Relaxed structures: Pm-3m SrTl(111) on P63/mmc Pr(0001)

3 cells of SrTl(111) on 7 of Pr(0001), with [1-21] along [5-4-10]; the film is strained by −0.2% and −0.2% in the plane and +0.2% along its normal. The learned potential PET-MAD placed the film on the substrate, for up to three pairs of terminations. DFT then relaxed up to 6 Å on each side of the interface, with the rest of the substrate held and the rest of the film rigid, and the same atoms of each slab alone.

The interface (28 Pr, 15 Sr and 15 Tl atoms), relaxed in r2SCAN+rVV10:
58
Lattice="-1.8636 9.6834 0 -7.4543 -6.4556 0 0 0 34.56" pbc="T T F"
Pr -7.449 -4.309 6.596
Pr -5.586 -1.082 6.596
Pr -1.859 -1.082 6.596
Pr -7.449 2.146 6.596
Pr -3.722 2.146 6.596
Pr -5.586 5.374 6.596
Pr -1.859 5.374 6.596
Pr -5.581 -3.237 9.382
Pr -7.445 -0.009 9.382
Pr -3.718 -0.009 9.382
Pr -9.308 3.219 9.382
Pr -5.581 3.219 9.382
Pr -1.854 3.219 9.382
Pr -3.718 6.447 9.382
Pr -3.765 4.19 12.331
Pr -7.412 -2.196 12.382
Pr -3.711 -2.213 12.362
Pr -1.88 0.981 12.37
Pr -7.443 4.177 12.352
Pr -1.86 7.332 12.433
Pr -5.721 0.961 12.562
Pr -1.772 3.288 15.133
Pr -1.849 9.592 15.129
Pr -5.558 -3.37 15.289
Pr -3.737 -0.016 15.279
Pr -3.841 6.427 15.289
Pr -5.468 3.249 15.371
Pr -7.459 -0.006 16.24
Tl -7.732 3.154 17.832
Tl -2.944 4.458 17.796
Tl -4.712 -1.544 17.874
Sr -7.37 -3.526 18.767
Sr -3.171 7.774 18.814
Sr -4.779 1.807 18.913
Tl -5.749 5.293 19.118
Tl -7.517 -0.141 20.008
Tl -1.951 0.918 20.442
Sr -2.748 4.329 21.24
Sr -4.499 -1.443 21.286
Sr -7.975 3.157 21.265
Tl -7.13 -3.359 22.317
Tl -3.137 7.521 22.344
Tl -4.994 1.868 22.365
Sr -7.543 -0.153 23.619
Sr -1.952 0.923 23.619
Sr -5.68 5.227 23.619
Tl -4.44 -1.231 24.806
Tl -8.167 3.073 24.806
Tl -2.577 4.149 24.806
Sr -6.925 -3.382 25.945
Sr -5.062 1.998 25.945
Sr -3.198 7.378 25.945
Tl -7.552 -0.156 27.15
Tl -1.962 0.92 27.15
Tl -5.689 5.224 27.15
Sr -4.444 -1.228 28.25
Sr -8.171 3.076 28.25
Sr -2.58 4.151 28.25

The strained slab of Pm-3m SrTl(111) alone (15 Sr and 15 Tl atoms), relaxed in r2SCAN+rVV10:
30
Lattice="-1.8636 9.6834 0 -7.4543 -6.4556 0 0 0 24" pbc="T T F"
Tl -5.228 -1.255 6.924
Tl -8.955 3.048 6.924
Tl -3.364 4.124 6.924
Sr -7.718 -3.405 7.683
Sr -5.854 1.974 7.683
Sr -3.991 7.354 7.683
Tl -8.337 -0.178 8.659
Tl -2.746 0.897 8.659
Tl -6.473 5.201 8.659
Sr -5.24 -1.254 10.243
Sr -8.967 3.05 10.243
Sr -3.377 4.126 10.243
Tl -7.746 -3.399 11.322
Tl -5.882 1.98 11.322
Tl -4.019 7.36 11.322
Sr -8.357 -0.176 12.471
Sr -2.767 0.9 12.471
Sr -6.494 5.204 12.471
Tl -5.254 -1.254 13.658
Tl -8.982 3.05 13.658
Tl -3.391 4.126 13.658
Sr -7.739 -3.405 14.797
Sr -5.876 1.975 14.797
Sr -4.012 7.354 14.797
Tl -8.366 -0.179 16.001
Tl -2.776 0.897 16.001
Tl -6.503 5.201 16.001
Sr -5.258 -1.251 17.101
Sr -8.985 3.053 17.101
Sr -3.394 4.128 17.101

The interface (28 Pr, 15 Sr and 15 Tl atoms), relaxed in r2SCAN+rVV10:
58
Lattice="-1.8636 9.6834 0 -7.4543 -6.4556 0 0 0 34.56" pbc="T T F"
Pr -7.449 -4.309 6.616
Pr -5.586 -1.082 6.616
Pr -1.859 -1.082 6.616
Pr -7.449 2.146 6.616
Pr -3.722 2.146 6.616
Pr -5.586 5.374 6.616
Pr -1.859 5.374 6.616
Pr -5.581 -3.237 9.402
Pr -7.445 -0.009 9.402
Pr -3.718 -0.009 9.402
Pr -9.308 3.219 9.402
Pr -5.581 3.219 9.402
Pr -1.854 3.219 9.402
Pr -3.718 6.447 9.402
Pr -1.885 1.091 12.274
Pr -7.312 4.216 12.274
Pr -1.903 7.328 12.279
Pr -7.427 -2.298 12.499
Pr -3.674 -2.169 12.475
Pr -5.636 1.004 12.486
Pr -3.731 4.215 12.841
Pr -9.28 3.161 14.731
Pr -7.676 -0.006 15.345
Pr -5.386 -3.493 15.356
Pr -3.595 0.198 15.352
Pr -1.558 3.044 15.644
Pr -3.723 6.735 15.647
Pr -5.796 3.02 15.693
Sr -5.554 -1.107 18.142
Sr -9.268 3.199 18.114
Sr -3.68 4.267 18.21
Tl -3.024 1.105 18.4
Tl -6.742 5.296 18.421
Tl -1.275 6.424 18.401
Sr -7.997 -3.259 20.055
Sr -2.47 -2.137 20.061
Sr -6.195 2.092 20.064
Tl -9.291 3.203 21.441
Tl -5.57 -1.103 21.466
Tl -3.707 4.285 21.465
Sr -8.688 -0.017 22.322
Sr -3.081 1.069 22.323
Sr -6.812 5.356 22.327
Tl -2.486 -2.153 23.598
Tl -6.213 2.15 23.598
Tl -0.623 3.226 23.598
Sr -5.593 -1.081 24.755
Sr -3.729 4.299 24.755
Sr -1.865 9.678 24.755
Tl -8.69 -0.005 26.306
Tl -3.099 1.071 26.306
Tl -6.827 5.374 26.306
Sr -8.069 -3.231 27.264
Sr -6.206 2.149 27.264
Sr -4.342 7.528 27.264
Tl -5.582 -1.072 28.066
Tl -9.309 3.232 28.066
Tl -3.718 4.308 28.066

The strained slab of Pm-3m SrTl(111) alone (15 Sr and 15 Tl atoms), relaxed in r2SCAN+rVV10:
30
Lattice="-1.8636 9.6834 0 -7.4543 -6.4556 0 0 0 24" pbc="T T F"
Sr -5.598 -1.084 6.885
Sr -3.734 4.295 6.885
Sr -1.871 9.675 6.885
Tl -3.112 1.066 7.999
Tl -6.839 5.37 7.999
Tl -1.248 6.446 7.999
Sr -6.215 2.139 9.192
Sr -0.625 3.215 9.192
Sr -4.352 7.518 9.192
Tl -5.594 -1.091 10.334
Tl -3.731 4.288 10.334
Tl -1.867 9.668 10.334
Sr -3.109 1.059 11.561
Sr -6.836 5.363 11.561
Sr -1.245 6.439 11.561
Tl -6.216 2.135 12.647
Tl -0.625 3.211 12.647
Tl -4.353 7.515 12.647
Sr -5.595 -1.096 13.804
Sr -3.732 4.284 13.804
Sr -1.868 9.663 13.804
Tl -3.102 1.055 15.355
Tl -6.829 5.359 15.355
Tl -1.239 6.435 15.355
Sr -6.209 2.133 16.312
Sr -0.618 3.209 16.312
Sr -4.345 7.513 16.312
Tl -5.584 -1.087 17.115
Tl -9.312 3.217 17.115
Tl -3.721 4.293 17.115
